Relaxed structures: Cmcm La3TaO7(110) on R3m InSe(0001)

1 cell of La3TaO7(110) on 4 of InSe(0001), with [1-10] along [10-10]; the film is strained by +3.8% and +3.4% in the plane and −2.8% along its normal. The learned potential PET-MAD placed the film on the substrate, for up to three pairs of terminations. DFT then relaxed up to 6 Å on each side of the interface, with the rest of the substrate held and the rest of the film rigid, and the same atoms of each slab alone.

The interface (24 In, 18 La, 42 O, 24 Se and 6 Ta atoms), relaxed in r2SCAN+rVV10:
114
Lattice="0 6.9663 0 -8.044 0 0 0 0 56" pbc="T T F"
Se -8.039 0.006 6.903
Se -4.017 0.006 6.903
Se -6.028 3.489 6.903
Se -2.006 3.489 6.903
In -8.039 2.328 8.177
In -4.017 2.328 8.177
In -6.028 5.812 8.177
In -2.006 5.812 8.177
In -4.022 2.322 10.972
In 0 2.322 10.972
In -6.033 5.805 10.972
In -2.011 5.805 10.972
Se -4.022 0 12.243
Se 0 0 12.243
Se -6.033 3.483 12.243
Se -2.011 3.483 12.243
Se -4.022 2.322 15.347
Se 0 2.322 15.347
Se -6.033 5.805 15.347
Se -2.011 5.805 15.347
In -6.033 1.161 16.616
In -2.011 1.161 16.616
In -4.022 4.644 16.616
In 0 4.644 16.616
In -6.033 1.161 19.404
In -2.011 1.161 19.404
In -4.022 4.644 19.404
In 0 4.644 19.404
Se -4.022 2.322 20.675
Se 0 2.322 20.675
Se -6.033 5.805 20.675
Se -2.011 5.805 20.675
Se -6.033 1.161 23.779
Se -2.011 1.161 23.779
Se -4.022 4.644 23.779
Se 0 4.644 23.779
In -4.022 0 25.024
In -0.001 6.964 25.046
In -6.038 3.491 25.077
In -2.006 3.483 25.057
In -4.054 0.013 27.791
In -0.025 6.882 27.839
In -6.066 3.49 27.895
In -1.978 3.525 27.853
Se -6.071 1.127 29.083
Se -2.031 1.144 29.082
Se -4.014 4.671 29.091
Se -0.008 4.633 29.218
La -4.199 2.311 31.575
O -5.864 3.584 31.767
O -2.341 3.636 32.018
La -1.945 5.86 32.111
O -3.944 0.055 32.277
O -8.016 6.915 32.38
La -6.173 4.17 33.939
O -4.305 2.165 33.965
O -1.99 0.58 34.088
Ta -4.072 0.173 34.289
Ta -8.042 0.274 34.266
La -1.951 3.178 34.315
O -7.712 2.165 34.362
O -3.694 5.231 34.383
O -0.39 5.152 34.362
O -6.016 6.84 34.494
O -3.86 0.431 36.198
O -0.176 0.246 36.257
O -6.013 3.838 36.275
O -2.072 3.551 36.576
La -6.074 1.436 36.81
La -4.06 4.931 37.234
La -0.036 4.923 37.239
La -2.048 1.455 37.661
O -6.068 6.275 37.857
O -2.038 6.083 38.132
O -7.867 2.404 38.333
O -4.291 2.412 38.335
O -2.049 2.962 39.933
O -7.855 4.719 39.899
O -4.258 4.725 39.904
La -6.069 6.675 40.135
Ta -0.036 2.749 40.268
Ta -4.058 2.751 40.267
La -2.044 5.795 40.401
O -3.856 0.777 40.626
O -0.263 0.782 40.631
O -6.072 2.523 40.597
O -3.833 3.088 42.201
O -0.255 3.107 42.198
O -6.074 6.386 42.405
O -2.05 6.195 42.679
La -6.074 4.05 42.877
La -4.06 0.578 43.3
La -0.036 0.571 43.306
La -2.048 4.069 43.728
O -6.068 1.923 43.924
O -1.986 1.659 44.251
O -7.897 5.06 44.332
O -4.186 5.28 44.297
O -7.712 0.26 46.123
O -3.699 3.299 46.136
O -1.993 5.608 46.065
La -6.002 2.331 46.212
Ta -0.009 5.303 46.248
O -4.456 0.325 46.309
Ta -3.973 5.187 46.285
O -6.018 4.899 46.402
La -2.143 1.325 46.582
O -0.282 3.334 46.57
O -4.022 5.405 48.169
O -7.914 5.446 48.263
La -5.917 6.63 48.338
O -6.429 1.881 48.511
O -1.804 1.931 48.695
La -0.205 3.189 49.007

The strained slab of Cmcm La3TaO7(110) alone (18 La, 42 O and 6 Ta atoms), relaxed in r2SCAN+rVV10:
66
Lattice="0 6.9663 0 -8.044 0 0 0 0 30.72" pbc="T T F"
La -4.247 2.301 6.612
O -5.857 3.569 6.906
O -2.406 3.611 7.084
La -1.946 5.827 7.272
O -3.913 0.065 7.352
O -0.016 0.01 7.473
O -4.317 2.158 9.035
La -6.164 4.16 9.044
O -2.005 0.584 9.219
Ta -4.066 0.184 9.376
Ta -8.032 0.275 9.36
La -1.974 3.148 9.392
O -0.412 5.155 9.401
O -7.723 2.167 9.486
O -3.69 5.236 9.451
O -6.022 6.836 9.565
O -3.882 0.422 11.287
O -0.179 0.217 11.352
O -6.015 3.829 11.378
O -2.083 3.536 11.652
La -6.085 1.423 11.903
La -4.071 4.918 12.327
La -0.047 4.911 12.332
La -2.059 1.443 12.755
O -6.079 6.263 12.95
O -2.049 6.071 13.226
O -7.878 2.392 13.427
O -4.302 2.399 13.428
O -2.059 2.95 15.026
O -7.866 4.706 14.992
O -4.269 4.713 14.997
La -6.08 6.663 15.228
Ta -4.069 2.739 15.361
Ta -0.047 2.737 15.362
La -2.055 5.783 15.495
O -3.867 0.764 15.72
O -0.274 0.77 15.724
O -6.083 2.51 15.691
O -3.844 3.075 17.294
O -0.266 3.095 17.292
O -6.085 6.373 17.499
O -2.061 6.182 17.773
La -6.085 4.037 17.97
La -4.071 0.566 18.394
La -0.047 0.558 18.399
La -2.059 4.057 18.822
O -6.079 1.91 19.017
O -1.997 1.646 19.345
O -7.907 5.047 19.426
O -4.197 5.267 19.391
O -7.723 0.247 21.216
O -3.71 3.286 21.23
O -2.004 5.596 21.159
La -6.013 2.318 21.305
Ta -0.019 5.29 21.341
O -4.467 0.312 21.403
Ta -3.984 5.174 21.378
O -6.029 4.886 21.495
La -2.154 1.313 21.675
O -0.293 3.321 21.664
O -4.032 5.393 23.263
O -7.925 5.433 23.357
La -5.928 6.617 23.432
O -6.44 1.869 23.605
O -1.815 1.919 23.789
La -0.216 3.177 24.101

The interface (24 In, 18 La, 42 O, 24 Se and 6 Ta atoms), relaxed in r2SCAN+rVV10:
114
Lattice="0 6.9663 0 -8.044 0 0 0 0 57.6" pbc="T T F"
Se -8.039 0.006 6.96
Se -4.017 0.006 6.96
Se -6.028 3.489 6.96
Se -2.006 3.489 6.96
In -8.039 2.328 8.234
In -4.017 2.328 8.234
In -6.028 5.812 8.234
In -2.006 5.812 8.234
In -4.022 2.322 11.029
In 0 2.322 11.029
In -6.033 5.805 11.029
In -2.011 5.805 11.029
Se -4.022 0 12.3
Se 0 0 12.3
Se -6.033 3.483 12.3
Se -2.011 3.483 12.3
Se -4.022 2.322 15.404
Se 0 2.322 15.404
Se -6.033 5.805 15.404
Se -2.011 5.805 15.404
In -6.033 1.161 16.674
In -2.011 1.161 16.674
In -4.022 4.644 16.674
In 0 4.644 16.674
In -6.033 1.161 19.462
In -2.011 1.161 19.462
In -4.022 4.644 19.462
In 0 4.644 19.462
Se -4.022 2.322 20.732
Se 0 2.322 20.732
Se -6.033 5.805 20.732
Se -2.011 5.805 20.732
Se -6.033 1.161 23.836
Se -2.011 1.161 23.836
Se -4.022 4.644 23.836
Se 0 4.644 23.836
In -4.022 0.012 25.091
In -6.034 3.484 25.083
In -2.009 3.481 25.135
In -0.003 6.957 25.102
In -4.032 0.006 27.858
In -6.011 3.457 27.86
In -0.01 6.941 27.878
In -2.025 3.442 27.962
Se -6.065 1.134 29.141
Se -2.006 1.1 29.172
Se -8.01 4.607 29.191
Se -4.037 4.676 29.151
O -4.1 2.356 31.064
La -5.701 3.422 31.98
La -3.706 0.469 32.246
O -4.391 5.186 32.618
O -5.866 1.227 32.92
O -1.591 0.769 33.124
O -6.076 3.479 34.42
O -3.76 1.813 34.506
O -1.467 3.465 34.656
La -7.941 5.558 34.668
Ta -1.824 1.574 34.847
La -3.776 4.664 34.848
Ta -5.87 1.496 34.864
O -7.795 1.271 35.174
O -5.648 6.526 35.214
O -1.999 6.408 35.351
O -1.985 1.718 36.813
O -5.584 1.867 36.759
O -7.805 5.153 36.811
O -3.874 4.881 37.124
La -7.846 2.78 37.395
La -5.832 6.275 37.819
La -1.808 6.267 37.824
La -3.819 2.799 38.246
O -7.839 0.653 38.441
O -3.81 0.461 38.717
O -1.595 3.748 38.918
O -6.063 3.756 38.92
O -3.82 4.306 40.518
O -6.029 6.069 40.489
O -1.583 6.063 40.484
La -7.841 1.053 40.72
Ta -5.83 4.095 40.852
Ta -1.808 4.093 40.853
La -3.816 0.173 40.986
O -5.628 2.121 41.211
O -2.035 2.126 41.216
O -7.844 3.867 41.182
O -5.605 4.432 42.786
O -2.027 4.451 42.783
O -7.845 0.763 42.99
O -3.821 0.573 43.264
La -7.846 5.394 43.462
La -5.832 1.922 43.886
La -1.808 1.915 43.891
La -3.819 5.413 44.313
O -7.839 3.267 44.509
O -3.775 3.037 44.907
O -1.566 6.342 44.914
O -6.011 6.46 44.896
O -1.608 1.681 46.445
O -6.001 1.792 46.38
O -3.771 6.937 46.506
La -7.78 3.467 46.832
Ta -1.827 6.683 46.819
Ta -5.824 6.602 46.866
La -3.874 2.609 47.035
O -5.483 4.718 47.054
O -2.055 4.729 47.241
O -7.788 6.393 47.192
O -5.616 0.383 48.608
O -1.886 0.055 48.737
O -0.369 3.041 49.081
La -7.752 0.757 49.438
La -1.651 4.813 49.722
O -0.208 5.957 50.67

The strained slab of Cmcm La3TaO7(110) alone (18 La, 42 O and 6 Ta atoms), relaxed in r2SCAN+rVV10:
66
Lattice="0 6.9663 0 -8.044 0 0 0 0 33.6" pbc="T T F"
O -4.242 2.182 6.951
La -5.705 3.32 7.912
La -3.744 0.408 8.211
O -4.387 5.094 8.525
O -5.906 1.145 8.891
O -1.608 0.756 9.054
O -6.082 3.423 10.377
O -3.776 1.777 10.451
O -1.472 3.422 10.605
La -7.939 5.51 10.626
Ta -5.882 1.451 10.825
Ta -1.834 1.531 10.789
La -3.788 4.617 10.787
O -7.806 1.221 11.132
O -5.65 6.472 11.169
O -2.006 6.365 11.28
O -5.598 1.806 12.722
O -1.999 1.672 12.757
O -7.815 5.105 12.762
O -3.878 4.828 13.062
La -7.856 2.731 13.342
La -5.842 6.226 13.766
La -1.818 6.218 13.771
La -3.83 2.75 14.194
O -7.85 0.604 14.389
O -3.82 0.412 14.665
O -6.073 3.707 14.867
O -1.605 3.699 14.865
O -6.04 6.02 16.436
O -1.593 6.014 16.431
O -3.831 4.257 16.465
La -7.852 1.004 16.667
Ta -5.84 4.046 16.799
Ta -1.818 4.045 16.8
La -3.826 0.124 16.934
O -7.854 3.818 17.13
O -5.638 2.072 17.159
O -2.045 2.077 17.163
O -5.615 4.383 18.733
O -2.037 4.402 18.731
O -7.856 0.714 18.938
O -3.832 0.524 19.212
La -7.856 5.345 19.409
La -5.842 1.873 19.833
La -1.818 1.866 19.838
La -3.83 5.364 20.261
O -7.85 3.218 20.456
O -6.021 6.411 20.843
O -3.785 2.989 20.854
O -1.576 6.293 20.862
O -6.011 1.744 22.327
O -1.619 1.632 22.392
O -3.782 6.888 22.454
La -7.79 3.418 22.779
Ta -5.835 6.553 22.814
Ta -1.837 6.634 22.766
La -3.884 2.56 22.982
O -5.494 4.669 23.002
O -7.798 6.344 23.14
O -2.065 4.681 23.189
O -5.627 0.334 24.555
O -1.896 0.006 24.684
O -0.379 2.992 25.029
La -7.763 0.708 25.385
La -1.662 4.764 25.669
O -0.218 5.908 26.617

The interface (24 In, 18 La, 42 O, 24 Se and 6 Ta atoms), relaxed in r2SCAN+rVV10:
114
Lattice="0 6.9663 0 -8.044 0 0 0 0 57.6" pbc="T T F"
Se -8.039 0.006 6.61
Se -4.017 0.006 6.61
Se -6.028 3.489 6.61
Se -2.006 3.489 6.61
In -8.039 2.328 7.883
In -4.017 2.328 7.883
In -6.028 5.812 7.883
In -2.006 5.812 7.883
In -4.022 2.322 10.678
In 0 2.322 10.678
In -6.033 5.805 10.678
In -2.011 5.805 10.678
Se -4.022 0 11.949
Se 0 0 11.949
Se -6.033 3.483 11.949
Se -2.011 3.483 11.949
Se -4.022 2.322 15.053
Se 0 2.322 15.053
Se -6.033 5.805 15.053
Se -2.011 5.805 15.053
In -6.033 1.161 16.323
In -2.011 1.161 16.323
In -4.022 4.644 16.323
In 0 4.644 16.323
In -6.033 1.161 19.111
In -2.011 1.161 19.111
In -4.022 4.644 19.111
In 0 4.644 19.111
Se -4.022 2.322 20.381
Se 0 2.322 20.381
Se -6.033 5.805 20.381
Se -2.011 5.805 20.381
Se -6.033 1.161 23.486
Se -2.011 1.161 23.486
Se -4.022 4.644 23.486
Se 0 4.644 23.486
In -2.007 3.499 24.655
In -4.024 6.963 24.654
In -0.003 6.96 24.669
In -6.027 3.473 25.065
In -3.935 0.036 27.384
In -1.977 3.432 27.396
In -0.114 6.944 27.422
In -5.978 3.44 28.259
Se -6.05 0.827 28.726
Se -3.748 4.792 28.747
Se -2.041 1.23 28.844
Se -0.182 4.72 28.81
O -5.794 3.416 30.409
La -6.167 5.527 31.359
La -4.309 2.448 31.773
O -5.472 0.617 32.175
O -4.465 4.604 32.69
O -7.586 5.226 33.015
O -4.13 2.394 34.193
O -1.983 4.096 34.356
La -6.121 0.403 34.466
O -7.796 2.462 34.474
La -1.946 1.133 34.706
Ta -4.036 4.411 34.658
Ta -0.11 4.361 34.675
O -3.771 6.354 34.94
O -5.955 4.579 35.068
O -0.25 6.471 35.2
O -3.774 4.077 36.562
O -0.191 4.219 36.626
O -5.957 0.806 36.704
O -2.051 1.09 36.876
La -6.031 3.176 37.213
La -4.017 6.648 37.637
La -8.037 6.655 37.642
La -2.005 3.157 38.065
O -6.024 5.303 38.26
O -1.995 5.495 38.536
O -7.824 2.208 38.737
O -4.248 2.2 38.738
O -2.005 1.65 40.336
O -7.812 6.86 40.302
O -4.215 6.854 40.307
La -6.026 4.903 40.538
Ta -8.037 1.863 40.672
Ta -4.015 1.861 40.671
La -2.001 5.784 40.805
O -6.029 2.09 41.001
O -3.813 3.836 41.03
O -0.22 3.83 41.034
O -3.79 1.524 42.604
O -0.212 1.505 42.602
O -6.03 5.193 42.809
O -2.006 5.384 43.083
La -6.031 0.562 43.28
La -8.037 4.042 43.709
La -4.017 4.034 43.704
La -2.005 0.543 44.132
O -6.024 2.689 44.327
O -1.937 2.923 44.656
O -4.199 6.457 44.702
O -7.795 6.594 44.736
O -4.286 4.221 46.199
O -7.744 4.323 46.344
O -1.926 6.084 46.265
La -5.977 2.552 46.54
Ta -0.018 6.276 46.649
Ta -4.135 6.35 46.661
O -3.739 1.28 46.807
La -2.09 3.273 46.894
O -6 6.719 46.924
O -0.161 1.337 47.056
O -3.599 5.62 48.378
O -0.345 6.047 48.583
O -1.438 3.13 49.227
La -0.221 1.281 49.556
La -2.072 5.282 49.937
O -1.447 0.202 50.873

The strained slab of Cmcm La3TaO7(110) alone (18 La, 42 O and 6 Ta atoms), relaxed in r2SCAN+rVV10:
66
Lattice="0 6.9663 0 -8.044 0 0 0 0 33.6" pbc="T T F"
O -5.414 3.519 6.556
La -6.046 5.428 7.499
La -4.21 2.458 7.938
O -5.431 0.597 8.241
O -4.348 4.639 8.873
O -7.567 5.076 9.084
O -4.145 2.392 10.396
O -1.938 4.016 10.523
La -6.053 0.42 10.583
O -7.727 2.437 10.641
Ta -0.061 4.342 10.805
Ta -3.989 4.411 10.827
La -1.895 1.148 10.854
O -3.704 6.357 11.103
O -5.907 4.599 11.201
O -0.203 6.446 11.273
O -3.729 4.103 12.738
O -5.918 0.79 12.828
O -0.133 4.221 12.767
O -1.983 1.079 13.016
La -5.979 3.167 13.344
La -7.985 6.647 13.773
La -3.965 6.639 13.768
La -1.953 3.148 14.196
O -5.973 5.295 14.391
O -1.943 5.487 14.667
O -7.773 2.2 14.867
O -4.196 2.192 14.869
O -4.163 6.845 16.438
O -7.76 6.851 16.433
O -1.954 1.641 16.467
La -5.975 4.894 16.669
Ta -7.985 1.854 16.802
Ta -3.963 1.852 16.802
La -1.95 5.775 16.936
O -5.977 2.081 17.132
O -3.761 3.827 17.161
O -0.168 3.821 17.165
O -3.738 1.516 18.735
O -0.16 1.496 18.733
O -5.979 5.184 18.94
O -1.955 5.375 19.214
La -5.979 0.553 19.411
La -7.985 4.033 19.84
La -3.965 4.025 19.835
La -1.953 0.534 20.263
O -5.973 2.68 20.458
O -1.885 2.915 20.787
O -4.147 6.448 20.833
O -7.743 6.585 20.867
O -4.234 4.213 22.33
O -1.874 6.075 22.396
O -7.693 4.314 22.475
La -5.925 2.543 22.671
Ta -8.011 6.267 22.779
Ta -4.083 6.342 22.792
O -3.687 1.271 22.937
La -2.038 3.265 23.025
O -5.949 6.71 23.055
O -0.11 1.328 23.187
O -3.548 5.611 24.509
O -0.293 6.038 24.714
O -1.386 3.121 25.358
La -0.17 1.272 25.686
La -2.02 5.273 26.068
O -1.395 0.194 27.003
